Relaxed structures from a DFT study of interstitial H near the interface of SiO2 on 4H-SiC(1-100)

They can include metastable forms and reference structures, such as a clean host or a free molecule. Learned potentials proposed many of the starting structures, and made any amorphous part.

A periodic cell (C80H5O69Si112, net moment 1 μB), relaxed in r2SCAN:
266
Lattice="12.3112 0 0 0 10.0772 0 -0.1149 0.7693 25.09" pbc="T T T"
Si 7.627 5.168 0.187
Si 4.532 5.28 0.173
C 7.764 7.072 0.201
C 1.491 7.183 0.233
C 4.606 7.193 0.155
H 3.035 10.03 0.169
Si 10.751 5.143 0.348
Si 1.481 5.292 0.308
C 10.745 7.035 0.372
C 6.078 4.577 1.049
Si 6.098 2.692 1.133
Si 3.029 2.782 1.119
C 9.155 4.541 1.125
Si 3.056 7.763 1.128
Si 6.165 7.774 1.051
Si 9.186 2.697 1.222
Si 12.296 2.651 1.154
C 12.303 4.536 1.169
C 3.036 4.676 1.179
Si 9.216 7.76 1.195
Si 12.282 7.76 1.181
C 3.043 9.631 1.193
C 12.234 9.639 1.187
C 6.168 9.656 1.154
C 9.193 9.654 1.174
Si 1.498 0.195 2.037
Si 4.593 0.204 2.018
C 1.529 2.087 2.025
C 4.552 2.102 1.999
Si 7.665 0.19 2.086
Si 10.724 0.186 2.092
C 7.634 2.086 2.063
C 10.744 2.081 2.067
C 6.148 7.117 2.848
Si 6.11 5.218 2.872
Si 9.18 5.212 2.913
Si 12.282 5.201 2.944
Si 3.044 5.25 2.943
C 3.051 7.138 2.913
C 9.207 7.108 2.943
C 12.284 7.102 2.938
Si 1.511 2.706 3.812
Si 4.57 2.709 3.794
Si 7.65 2.705 3.825
Si 10.74 2.703 3.831
C 1.509 4.596 3.836
C 4.584 4.6 3.799
C 7.643 4.593 3.797
C 10.726 4.591 3.812
Si 1.509 7.747 3.819
Si 7.663 7.736 3.807
Si 10.746 7.732 3.833
Si 4.6 7.753 3.777
C 1.497 9.635 3.815
C 4.593 9.641 3.798
C 7.667 9.624 3.841
C 10.735 9.621 3.848
Si 3.044 0.183 4.692
Si 6.122 0.185 4.704
Si 9.201 0.18 4.73
Si 12.277 0.184 4.719
C 3.041 2.08 4.694
C 6.11 2.078 4.685
C 9.198 2.079 4.713
C 12.279 2.081 4.707
Si 1.5 5.226 5.611
Si 4.584 5.226 5.578
Si 7.654 5.225 5.581
Si 10.731 5.225 5.593
C 1.502 7.12 5.598
C 4.591 7.123 5.563
C 7.664 7.117 5.582
C 10.74 7.115 5.605
Si 3.037 2.704 6.467
Si 6.119 2.701 6.453
Si 9.203 2.705 6.489
Si 12.27 2.705 6.483
C 3.046 4.594 6.488
C 6.115 4.586 6.457
C 9.198 4.594 6.479
C 12.262 4.595 6.494
Si 3.048 7.741 6.471
Si 6.129 7.741 6.463
Si 9.2 7.741 6.49
Si 12.273 7.741 6.499
C 3.039 9.63 6.47
C 6.126 9.631 6.478
C 9.208 9.63 6.499
C 12.274 9.629 6.495
C 4.581 2.077 7.32
C 7.657 2.079 7.35
Si 4.579 10.261 7.347
C 1.491 2.078 7.357
C 10.743 2.087 7.397
Si 1.501 10.259 7.372
Si 7.67 10.264 7.369
Si 10.743 10.264 7.396
Si 6.114 5.219 8.225
C 3.048 7.119 8.249
C 6.135 7.103 8.223
Si 3.045 5.226 8.273
Si 9.198 5.233 8.26
Si 12.252 5.226 8.278
C 9.194 7.123 8.267
C 12.262 7.117 8.287
Si 1.479 2.696 9.127
Si 4.587 2.695 9.076
Si 7.653 2.699 9.122
C 1.48 4.587 9.147
C 7.647 4.588 9.096
Si 1.508 7.74 9.146
Si 4.625 7.743 9.119
C 4.576 9.623 9.111
C 7.69 9.645 9.14
Si 10.743 2.713 9.188
C 4.598 4.584 9.158
C 10.719 4.605 9.21
Si 10.713 7.746 9.182
Si 7.635 7.764 9.159
C 1.492 9.626 9.156
C 10.751 9.635 9.179
C 3.043 2.045 9.915
C 6.1 2.057 9.955
C 9.19 2.078 10.03
Si 3.051 10.226 10.001
Si 6.124 10.223 9.992
Si 9.213 10.273 10.046
C -0.023 2.096 10.114
Si -0.03 10.267 10.085
Si 7.644 5.218 10.842
Si 1.471 5.23 10.913
C 1.506 7.121 10.933
C 4.596 7.081 10.878
C 7.705 7.103 10.946
Si 4.628 5.203 10.965
Si 10.71 5.255 11.017
C 10.698 7.148 11
Si 6.133 7.904 11.458
Si 3.024 2.691 11.612
Si 6.055 2.664 11.702
C 3.019 4.576 11.742
Si 9.208 2.678 11.8
C 9.12 4.551 11.776
Si 3.095 7.691 11.772
Si -0.041 7.762 11.806
C 3.072 9.563 11.794
C 6.132 9.708 11.804
C 9.214 9.688 11.847
Si -0.023 2.748 11.934
C 6.196 4.546 11.855
C 12.255 4.645 11.933
Si 9.164 7.812 11.887
C -0.025 9.623 11.888
C 4.505 2.088 12.594
C 7.595 2.118 12.634
C 1.605 2.042 12.658
C 10.729 2.076 12.732
Si 1.564 10.214 12.688
Si 4.577 10.276 12.675
Si 7.65 10.335 12.684
Si 10.759 10.279 12.805
O 8.691 4.938 13.152
O 3.305 6.914 13.229
O 12.23 7.108 13.314
Si 2.977 5.326 13.44
Si 7.154 4.423 13.503
O 8.943 7.567 13.528
Si 0.071 5.511 13.613
O 6.321 7.585 13.717
H 10.661 2.474 13.754
O 7.298 2.827 13.902
O 2.119 2.515 13.961
Si 3.763 2.774 14.125
H 5.976 6.761 14.097
H 4.595 9.825 14.081
O 1.555 5.253 14.193
O 1.726 9.707 14.22
O 7.647 9.763 14.22
O 3.996 4.406 14.323
Si 7.725 8.159 14.434
O 10.815 9.789 14.379
O 11.38 5.108 14.814
O 6.598 5.161 14.816
O 4.224 2.092 15.491
O 2.832 7.745 15.743
Si 1.788 8.998 15.665
Si 11.226 9.414 15.909
O 7.733 7.848 16.009
O 0.268 8.511 15.979
Si 11.371 4.711 16.381
Si 6.145 5.164 16.385
O 11.046 3.127 16.478
O 5.124 6.429 16.453
O 10.02 8.705 16.695
O 2.316 10.106 16.741
O 11.588 0.651 16.756
Si 4.02 7.539 16.84
Si 4.232 2.849 16.92
O 5.535 3.788 16.963
O 3.004 3.886 17.097
O 0.5 4.958 17.121
O 10.185 5.492 17.135
O 4.659 9.036 17.101
O 7.502 5.28 17.196
Si 8.569 8.375 17.326
Si 11.742 2.053 17.467
O 0.978 2.453 17.714
Si 3.616 10.16 17.721
Si 1.576 3.956 17.833
O 4.205 1.582 17.937
Si 8.838 5.542 18.029
O 7.792 9.651 18.008
O 3.29 7.104 18.222
O 8.698 7.14 18.405
O 11.069 2.123 18.926
O 8.892 4.36 19.151
O 3.201 9.6 19.187
O 1.848 4.365 19.369
Si 8.035 10.219 19.542
Si 3.355 8.023 19.562
O 9.613 9.81 19.635
O 7.901 1.796 19.814
O 4.838 7.793 20.149
Si 8.581 3.255 20.333
O 11.713 8.168 20.336
Si 11.313 2.162 20.529
O 2.102 7.609 20.467
O 7.034 9.326 20.51
Si 10.699 9.383 20.753
Si 1.232 4.352 20.863
O 0.236 3.086 20.993
O 0.401 5.742 21.05
O 11.565 0.648 21.057
O 9.94 2.803 21.093
Si 0.625 7.349 21.064
Si 6.125 8.071 21.085
O 6.945 6.675 21.236
O 7.804 4.183 21.446
O 2.458 4.155 21.935
O 9.695 8.981 21.945
Si 7.813 5.653 22.166
O 9.253 6.432 22.345
O 5.495 8.327 22.544
O 0.621 7.902 22.568
Si 9.387 7.897 23.069
O 2.937 8.963 23.109
Si 2.751 4.511 23.488
Si 1.406 8.793 23.645
Si 4.472 8.927 23.618
O 7.317 5.473 23.71
O 0.769 10.307 23.681
O 4.965 10.493 23.731
O 4.1 5.422 23.75
O 7.645 0.9 23.852
O 10.492 0.872 23.883
O 1.461 5.422 23.896
O 8.007 8.243 23.898
H 10.692 5.496 24.028
O 10.663 8.129 24.045
Si 11.981 1.038 24.561
Si 6.17 1.118 24.551
Si 9.069 1.206 24.597
O 2.861 3.261 24.56
O 5.958 2.728 24.741
O -0.094 2.657 24.761
O 9.078 2.829 24.809

A periodic cell (C80H5O69Si112, charge -1), relaxed in r2SCAN:
266
Lattice="12.3112 0 0 0 10.0772 0 -0.1149 0.7693 25.09" pbc="T T T"
C 4.598 7.2 0.143
Si 7.615 5.174 0.182
Si 4.521 5.286 0.168
C 7.755 7.079 0.192
C 1.479 7.19 0.222
H 3.028 10.04 0.164
Si 10.734 5.15 0.34
Si 1.467 5.298 0.303
C 10.734 7.042 0.363
C 6.066 4.585 1.044
Si 6.155 7.782 1.046
Si 6.086 2.7 1.133
Si 12.281 2.657 1.15
Si 3.018 2.79 1.118
C 9.14 4.549 1.121
Si 3.046 7.771 1.12
Si 9.172 2.704 1.221
C 12.283 4.543 1.157
C 3.024 4.684 1.171
Si 9.204 7.767 1.19
Si 12.27 7.768 1.176
C 3.033 9.639 1.187
C 12.222 9.646 1.183
C 6.158 9.664 1.152
C 9.181 9.662 1.172
Si 1.488 0.203 2.033
Si 4.582 0.212 2.018
C 1.515 2.095 2.017
C 4.542 2.11 1.996
Si 7.653 0.199 2.087
Si 10.711 0.195 2.093
C 7.622 2.095 2.062
C 10.73 2.09 2.066
C 6.137 7.126 2.842
Si 6.097 5.226 2.872
Si 9.162 5.221 2.911
Si 12.258 5.209 2.934
Si 3.029 5.259 2.937
C 3.04 7.148 2.905
C 9.192 7.118 2.937
C 12.269 7.111 2.931
Si 1.497 2.716 3.805
Si 4.558 2.719 3.795
Si 7.635 2.716 3.829
Si 10.723 2.713 3.834
C 1.483 4.605 3.805
C 4.571 4.61 3.794
C 7.629 4.604 3.795
C 10.703 4.601 3.811
Si 7.65 7.745 3.809
Si 10.73 7.741 3.833
Si 1.497 7.758 3.814
Si 4.59 7.761 3.778
C 1.486 9.645 3.809
C 4.583 9.65 3.795
C 7.654 9.634 3.84
C 10.72 9.631 3.847
Si 3.034 0.195 4.692
Si 6.11 0.197 4.71
Si 9.186 0.192 4.737
Si 12.266 0.194 4.716
C 3.028 2.089 4.684
C 6.097 2.091 4.689
C 9.182 2.091 4.718
C 12.267 2.091 4.698
Si 1.468 5.234 5.576
Si 4.565 5.236 5.58
Si 7.636 5.234 5.587
Si 10.703 5.235 5.602
C 1.49 7.131 5.588
C 4.582 7.134 5.562
C 7.65 7.127 5.581
C 10.722 7.126 5.602
C 2.996 4.605 6.426
Si 3.024 2.717 6.462
Si 6.103 2.715 6.469
Si 9.182 2.717 6.504
Si 12.258 2.717 6.477
C 6.107 4.602 6.461
C 9.167 4.607 6.502
C 12.239 4.606 6.473
Si 3.039 7.757 6.47
Si 6.117 7.753 6.476
Si 9.184 7.752 6.495
Si 12.261 7.753 6.493
C 3.031 9.643 6.465
C 6.118 9.641 6.478
C 9.191 9.643 6.504
C 12.264 9.641 6.487
C 1.479 2.091 7.346
C 4.568 2.079 7.323
C 7.638 2.099 7.372
C 10.733 2.096 7.386
Si 1.493 10.275 7.368
Si 4.575 10.27 7.356
Si 7.649 10.279 7.388
Si 10.734 10.275 7.393
Si 2.99 5.246 8.2
Si 6.091 5.232 8.246
C 3.038 7.138 8.245
C 6.13 7.124 8.24
Si 9.161 5.238 8.306
Si 12.232 5.234 8.259
C 9.186 7.132 8.271
C 12.254 7.128 8.271
C 4.503 4.603 8.974
Si 1.475 2.712 9.122
Si 4.587 2.734 9.088
C 1.451 4.601 9.118
Si 4.607 7.729 9.148
Si 1.498 7.757 9.139
C 1.491 9.644 9.144
C 4.592 9.631 9.124
Si 7.636 2.727 9.163
Si 10.737 2.718 9.181
C 7.612 4.617 9.212
C 10.709 4.61 9.194
Si 7.651 7.756 9.167
Si 10.716 7.754 9.179
C 7.658 9.645 9.157
C 10.746 9.642 9.167
C 3.04 2.065 9.911
C 6.102 2.134 10.026
C 9.189 2.073 10.007
Si 3.055 10.245 10.005
Si 6.114 10.31 10.028
Si 9.206 10.272 10.046
C -0.027 2.107 10.098
Si -0.031 10.28 10.076
Si 4.486 5.063 10.782
Si 1.433 5.25 10.897
C 4.658 7.048 10.911
C 1.503 7.137 10.911
Si 10.74 5.248 11
Si 7.681 5.264 11.026
C 10.708 7.147 10.981
C 7.676 7.154 10.956
Si 3.037 2.726 11.612
C 2.917 4.596 11.724
Si 3.115 7.687 11.741
Si 9.213 2.661 11.777
Si 6.003 2.909 11.794
C 9.233 4.538 11.82
Si -0.035 7.769 11.795
Si 6.149 7.785 11.843
C 3.081 9.574 11.782
C 6.124 9.67 11.776
C 9.227 9.68 11.839
Si -0.02 2.755 11.922
C 12.246 4.652 11.927
Si 9.176 7.815 11.873
C -0.019 9.627 11.868
C 6.598 4.605 12.389
C 1.6 2.046 12.643
C 4.497 2.124 12.624
C 7.623 2.103 12.655
C 10.738 2.07 12.705
H 5.778 5.235 12.716
Si 1.573 10.222 12.672
Si 4.591 10.312 12.656
Si 7.647 10.327 12.667
Si 10.768 10.287 12.779
O 3.261 6.937 13.21
O 9.174 4.747 13.302
O 12.226 7.114 13.302
Si 2.96 5.346 13.413
O 6.36 7.487 13.491
O 8.952 7.504 13.499
Si 0.067 5.516 13.613
H 10.648 2.469 13.724
Si 7.663 4.289 13.831
O 2.081 2.531 13.956
O 7.632 2.657 14.042
Si 3.723 2.8 14.124
H 4.611 9.832 14.056
O 1.55 5.262 14.195
O 1.726 9.694 14.201
O 7.631 9.697 14.185
O 3.991 4.431 14.3
Si 7.654 8.071 14.338
O 10.848 9.811 14.354
O 11.414 5.134 14.852
O 7.11 5.002 15.164
O 4.161 2.106 15.494
Si 1.79 8.975 15.637
O 2.826 7.718 15.726
O 7.689 7.798 15.946
Si 11.226 9.408 15.876
O 0.267 8.503 15.963
Si 11.309 4.688 16.389
O 5.137 6.38 16.356
O 11.025 3.094 16.465
Si 6.203 5.15 16.494
O 9.993 8.689 16.601
O 2.318 10.081 16.716
O 11.562 0.614 16.787
Si 4.05 7.495 16.779
Si 4.199 2.849 16.922
O 5.511 3.766 16.966
O 2.969 3.889 17.117
O 10.023 5.408 17.052
O 4.669 9.005 17.056
O 0.407 4.941 17.204
Si 8.55 8.359 17.239
Si 11.723 2.031 17.464
O 0.961 2.431 17.704
O 7.276 5.365 17.657
Si 3.626 10.13 17.68
Si 1.535 3.942 17.843
O 4.189 1.56 17.922
O 7.8 9.643 17.956
Si 8.799 5.563 18.106
O 3.345 7.053 18.182
O 8.78 7.189 18.379
O 11.066 2.13 18.935
O 3.215 9.557 19.145
O 9.004 4.379 19.223
O 1.823 4.332 19.384
Si 3.368 7.98 19.515
Si 8.038 10.21 19.491
O 9.615 9.812 19.614
O 7.91 1.796 19.779
O 4.836 7.764 20.145
Si 8.598 3.241 20.342
O 11.708 8.146 20.313
O 2.099 7.571 20.411
Si 11.306 2.139 20.537
O 7.032 9.318 20.465
Si 10.695 9.365 20.726
Si 1.213 4.335 20.875
O 0.215 3.073 21.026
Si 0.629 7.337 21.038
O 11.577 10.696 21.041
O 9.927 2.743 21.129
O 0.392 5.731 21.061
Si 6.126 8.069 21.063
O 6.95 6.675 21.235
O 7.801 4.168 21.451
O 2.447 4.145 21.941
O 9.693 8.963 21.921
Si 7.81 5.644 22.162
O 9.25 6.421 22.345
O 0.636 7.914 22.536
O 5.497 8.349 22.522
Si 9.384 7.892 23.058
O 2.934 8.974 23.101
Si 2.74 4.514 23.488
Si 1.401 8.799 23.631
Si 4.471 8.934 23.604
O 4.089 5.427 23.744
O 7.307 5.474 23.706
O 0.758 10.311 23.675
O 4.958 10.502 23.726
O 7.635 0.905 23.85
O 10.48 0.873 23.879
O 1.45 5.427 23.892
O 8.005 8.245 23.887
H 10.67 5.502 24.02
O 10.661 8.131 24.033
Si 11.97 1.042 24.557
Si 6.16 1.126 24.55
Si 9.058 1.212 24.596
O 2.852 3.265 24.559
O 5.949 2.736 24.739
O -0.11 2.662 24.756
O 9.068 2.835 24.806

A periodic cell (C80H5O69Si112, charge -1), relaxed in r2SCAN:
266
Lattice="12.3112 0 0 0 10.0772 0 -0.1149 0.7693 25.09" pbc="T T T"
Si 7.627 5.17 0.182
Si 4.532 5.285 0.174
C 7.762 7.076 0.198
C 1.493 7.191 0.236
C 4.608 7.199 0.15
H 3.038 10.039 0.17
Si 1.483 5.301 0.315
Si 10.753 5.151 0.35
C 10.744 7.043 0.37
C 6.079 4.584 1.049
Si 6.098 2.7 1.136
Si 3.03 2.791 1.128
C 9.155 4.549 1.125
Si 3.059 7.772 1.129
Si 6.165 7.78 1.052
Si 9.187 2.705 1.224
Si 12.298 2.659 1.158
C 12.303 4.545 1.173
C 3.038 4.685 1.184
Si 9.214 7.766 1.195
Si 12.283 7.769 1.182
C 3.045 9.64 1.194
C 12.236 9.648 1.188
C 6.169 9.663 1.156
C 9.193 9.662 1.173
Si 1.501 0.204 2.04
Si 4.595 0.213 2.022
C 1.53 2.097 2.029
C 4.555 2.111 2.004
Si 7.666 0.198 2.088
Si 10.724 0.195 2.093
C 7.635 2.095 2.065
C 10.744 2.09 2.068
C 6.149 7.126 2.849
Si 6.112 5.227 2.876
Si 9.181 5.221 2.916
Si 12.284 5.211 2.95
Si 3.047 5.261 2.949
C 3.055 7.149 2.914
C 9.205 7.118 2.943
C 12.285 7.112 2.939
Si 1.514 2.718 3.818
Si 4.572 2.721 3.801
Si 7.651 2.716 3.83
Si 10.741 2.713 3.834
C 1.512 4.607 3.839
C 4.587 4.611 3.804
C 7.645 4.604 3.799
C 10.727 4.601 3.812
Si 7.662 7.745 3.813
Si 10.744 7.742 3.833
Si 1.513 7.758 3.824
Si 4.604 7.763 3.784
C 1.5 9.646 3.816
C 7.667 9.634 3.842
C 10.734 9.632 3.846
C 4.596 9.651 3.8
Si 3.047 0.196 4.699
Si 6.123 0.197 4.71
Si 9.202 0.192 4.734
Si 12.278 0.196 4.719
C 3.045 2.092 4.697
C 6.112 2.092 4.691
C 9.199 2.09 4.714
C 12.281 2.093 4.705
Si 1.506 5.237 5.62
Si 4.588 5.238 5.587
Si 7.656 5.236 5.59
Si 10.735 5.235 5.597
C 1.508 7.133 5.601
C 4.597 7.135 5.567
C 7.662 7.129 5.588
C 10.738 7.126 5.598
Si 3.041 2.719 6.475
Si 6.12 2.717 6.466
Si 9.205 2.716 6.495
Si 12.274 2.72 6.485
C 3.052 4.609 6.493
C 6.119 4.605 6.466
C 9.203 4.605 6.48
C 12.266 4.608 6.493
Si 3.057 7.754 6.482
Si 6.127 7.756 6.481
Si 9.201 7.753 6.492
Si 12.271 7.754 6.493
C 3.043 9.644 6.472
C 6.127 9.643 6.477
C 9.207 9.642 6.5
C 12.274 9.643 6.486
C 4.584 2.093 7.331
C 1.493 2.094 7.353
C 7.659 2.09 7.355
C 10.746 2.099 7.393
Si 1.499 10.278 7.369
Si 4.585 10.274 7.358
Si 7.666 10.273 7.376
Si 10.746 10.277 7.396
Si 6.114 5.236 8.248
C 6.132 7.13 8.25
Si 3.058 5.235 8.294
Si 9.209 5.237 8.27
Si 12.263 5.238 8.286
C 3.055 7.131 8.259
C 9.201 7.131 8.265
C 12.256 7.131 8.262
Si 1.486 2.719 9.132
Si 4.586 2.733 9.094
Si 7.655 2.717 9.132
C 1.49 4.603 9.147
C 7.657 4.604 9.094
Si 1.494 7.756 9.126
C 1.491 9.647 9.136
C 4.587 9.63 9.117
C 7.673 9.642 9.144
Si 10.75 2.725 9.19
C 4.611 4.618 9.182
C 10.73 4.616 9.214
Si 4.604 7.742 9.162
Si 7.665 7.756 9.159
Si 10.724 7.755 9.184
C 10.749 9.646 9.171
C 3.046 2.077 9.917
C 6.101 2.078 9.965
C 9.193 2.088 10.02
Si 3.047 10.264 9.993
Si 6.118 10.274 9.997
Si 9.211 10.282 10.049
C -0.02 2.108 10.104
Si -0.028 10.28 10.083
Si 7.653 5.234 10.847
Si 1.511 5.247 10.934
C 1.483 7.141 10.866
C 7.667 7.137 10.941
Si 10.738 5.265 11.04
C 4.632 7.137 10.957
C 10.703 7.156 10.988
Si 4.642 5.245 11.055
Si 3.028 2.735 11.633
Si 6.051 2.675 11.73
Si 3.029 7.757 11.748
C 3.052 9.615 11.746
Si 9.207 2.692 11.796
C 6.233 4.535 11.845
C 3.042 4.602 11.764
C 9.134 4.569 11.777
Si -0.03 7.758 11.805
Si 6.152 7.811 11.841
C 6.13 9.685 11.762
C 9.215 9.698 11.836
Si -0.013 2.77 11.929
C -0.018 4.66 11.935
Si 9.172 7.819 11.872
C -0.029 9.624 11.875
C 1.591 2.044 12.643
C 4.495 2.09 12.614
C 7.602 2.117 12.633
Si 4.566 10.282 12.636
C 10.732 2.092 12.713
Si 1.559 10.227 12.673
Si 7.642 10.334 12.675
Si 10.762 10.296 12.788
O 8.706 4.944 13.151
O 2.873 7.148 13.218
H 4.66 5.897 13.261
O 12.245 7.097 13.301
Si 7.158 4.444 13.512
Si 3.235 5.475 13.489
O 6.397 7.523 13.466
O 8.986 7.568 13.508
Si 0.219 5.514 13.631
H 10.665 2.486 13.737
O 7.324 2.834 13.891
O 2.058 2.447 13.972
H 4.591 9.782 14.026
Si 3.691 2.718 14.177
O 1.695 5.261 14.18
O 1.729 9.724 14.21
O 7.625 9.731 14.196
Si 7.669 8.1 14.332
O 10.827 9.834 14.367
O 3.912 4.272 14.506
O 11.489 5.085 14.808
O 6.655 5.128 14.852
O 4.131 1.939 15.516
Si 1.785 8.971 15.634
O 2.812 7.709 15.757
O 7.661 7.803 15.925
O 0.254 8.5 15.941
Si 11.208 9.393 15.883
O 11.069 3.074 16.441
Si 11.389 4.664 16.356
Si 6.107 5.098 16.364
O 5.074 6.345 16.496
O 9.975 8.654 16.599
O 2.299 10.055 16.745
O 11.533 0.586 16.818
Si 3.992 7.475 16.849
Si 4.215 2.764 16.907
O 5.527 3.688 16.908
O 10.146 5.413 17.068
O 4.641 8.967 17.129
O 3.009 3.812 17.171
O 0.483 4.902 17.169
Si 8.523 8.327 17.227
O 7.425 5.221 17.259
Si 11.728 2.013 17.467
O 0.965 2.391 17.738
Si 3.6 10.107 17.721
Si 1.567 3.895 17.858
O 4.211 1.516 17.959
Si 8.813 5.499 17.982
O 7.788 9.612 17.954
O 3.245 7.054 18.236
O 8.69 7.109 18.323
O 11.047 2.14 18.927
O 8.91 4.345 19.145
O 3.169 9.558 19.194
O 1.812 4.319 19.4
Si 8.023 10.188 19.484
Si 3.327 7.983 19.561
O 9.599 9.781 19.611
O 7.894 1.772 19.772
O 4.813 7.754 20.154
Si 8.569 3.234 20.306
O 11.694 8.139 20.348
Si 11.287 2.147 20.528
O 2.088 7.573 20.492
O 7.017 9.303 20.462
Si 10.678 9.363 20.734
Si 1.201 4.326 20.887
O 0.198 3.066 21.038
O 11.548 10.703 21.037
O 9.906 2.766 21.099
O 0.378 5.72 21.086
Si 0.608 7.327 21.08
Si 6.109 8.059 21.061
O 6.936 6.668 21.239
O 7.795 4.172 21.428
O 9.676 8.977 21.937
O 2.437 4.135 21.955
Si 7.808 5.639 22.154
O 9.245 6.426 22.346
O 5.494 8.344 22.526
O 0.611 7.901 22.579
Si 9.374 7.894 23.063
O 2.935 8.968 23.11
Si 2.744 4.51 23.495
Si 1.404 8.797 23.644
Si 4.474 8.932 23.609
O 7.318 5.466 23.707
O 0.769 10.312 23.682
O 4.964 10.499 23.733
O 4.096 5.423 23.753
O 7.644 0.906 23.854
O 10.494 0.879 23.885
O 1.46 5.428 23.906
O 7.996 8.246 23.894
H 10.697 5.503 24.03
O 10.649 8.134 24.043
Si 11.983 1.046 24.562
Si 6.169 1.123 24.553
Si 9.069 1.213 24.597
O 2.861 3.264 24.571
O 5.957 2.734 24.744
O -0.092 2.666 24.764
O 9.078 2.836 24.81
